Relaxed structures: P-4m2 AlGaAs2(100) [zincblende (110)] on Fm-3m CeO2(110)

1 cell of AlGaAs2(100) on 1 of CeO2(110), with [010] along [1-10]; the film is strained by −4.0% and −4.4% in the plane and +2.9% along its normal. The learned potential PET-MAD placed the film on the substrate, for up to three pairs of terminations. DFT then relaxed up to 6 Å on each side of the interface, with the rest of the substrate held and the rest of the film rigid, and the same atoms of each slab alone.

The strained slab of P-4m2 AlGaAs2(100) [zincblende (110)] alone (6 Al, 12 As and 6 Ga atoms), relaxed in r2SCAN+rVV10:
24
Lattice="3.8341 0 0 0 5.4222 0 0 0 38.4" pbc="T T F"
As 3.832 3.71 7.6
Al 1.915 2.497 8.304
Ga 0 4.751 9.842
As 1.917 0.775 9.976
Al 1.917 2.077 12.031
As 0 3.508 11.975
As 1.916 0.777 14.066
Ga 3.833 4.775 14.065
Al 1.917 2.058 16.121
As 0.001 3.467 16.121
As 1.916 0.777 18.176
Ga 3.833 4.775 18.176
Al 1.917 2.058 20.231
As 0.001 3.467 20.231
As 1.916 0.777 22.286
Ga 3.833 4.775 22.286
Al 1.917 2.058 24.341
As 0.001 3.467 24.341
As 1.92 0.81 26.427
Ga 0.003 4.799 26.358
As 0.004 3.471 28.394
Al 1.922 2.046 28.569
Ga 3.832 5.212 30.037
As 1.916 0.969 30.783

The interface (6 Al, 12 As, 10 Ce, 6 Ga and 20 O atoms), relaxed in r2SCAN+rVV10:
54
Lattice="3.8341 0 0 0 5.4222 0 0 0 56" pbc="T T F"
O 0 1.415 6.805
O 3.826 3.987 6.809
Ce 1.918 2.706 6.933
Ce 0.001 5.419 8.569
O 1.92 1.36 8.68
O 1.917 4.057 8.68
O 0.001 1.354 10.596
Ce 1.918 2.711 10.64
O 3.833 4.06 10.595
Ce 0 0 12.504
O 1.917 1.355 12.504
O 1.917 4.067 12.504
O 0 1.355 14.421
Ce 1.917 2.711 14.421
O 0 4.067 14.421
Ce 0 0 16.338
O 1.917 1.355 16.338
O 1.917 4.067 16.338
O 0 1.355 18.255
Ce 1.917 2.711 18.255
O 0 4.067 18.255
O 1.917 1.356 20.209
O 1.917 4.066 20.16
Ce 0 5.409 20.162
O 0 4.019 22.005
Ce 1.917 2.727 22.099
O 0 1.313 22.233
O 1.917 4.094 23.774
Ce 0 5.31 23.957
O 1.917 1.177 24.55
Ga 1.918 2.087 26.216
As 0 3.481 26.306
As 1.917 0.698 28.287
Al 0 4.684 28.381
Ga 1.917 1.966 30.365
As 0.001 3.398 30.431
As 1.918 0.69 32.46
Al 0 4.703 32.46
Ga 1.916 1.998 34.515
As 3.833 3.422 34.515
As 1.918 0.69 36.57
Al 0 4.703 36.57
Ga 1.916 1.998 38.625
As 3.833 3.422 38.626
As 1.918 0.69 40.68
Al 0 4.703 40.68
Ga 1.916 1.998 42.735
As 3.833 3.422 42.736
As 1.917 0.721 44.813
Al 3.834 4.723 44.765
As 0.003 3.424 46.809
Ga 1.921 1.981 46.946
Al 3.828 5.151 48.478
As 1.912 0.936 49.184

The strained slab of P-4m2 AlGaAs2(100) [zincblende (110)] alone (6 Al, 12 As and 6 Ga atoms), relaxed in r2SCAN+rVV10:
24
Lattice="3.8341 0 0 0 5.4222 0 0 0 38.4" pbc="T T F"
As 3.832 3.587 7.603
Ga 1.915 2.393 8.342
Al 3.833 4.657 9.826
As 1.916 0.668 9.996
Ga 1.916 1.993 12.038
As 3.833 3.427 11.964
As 1.916 0.668 14.059
Al 3.832 4.681 14.059
Ga 1.914 1.976 16.113
As 3.831 3.4 16.114
As 1.916 0.668 18.169
Al 3.832 4.681 18.169
Ga 1.914 1.976 20.223
As 3.831 3.4 20.224
As 1.916 0.668 22.279
Al 3.832 4.681 22.279
Ga 1.914 1.976 24.334
As 3.831 3.4 24.334
As 1.915 0.699 26.411
Al 3.832 4.701 26.364
As 0.001 3.401 28.408
Ga 1.919 1.959 28.544
Al 3.826 5.128 30.076
As 1.91 0.913 30.782
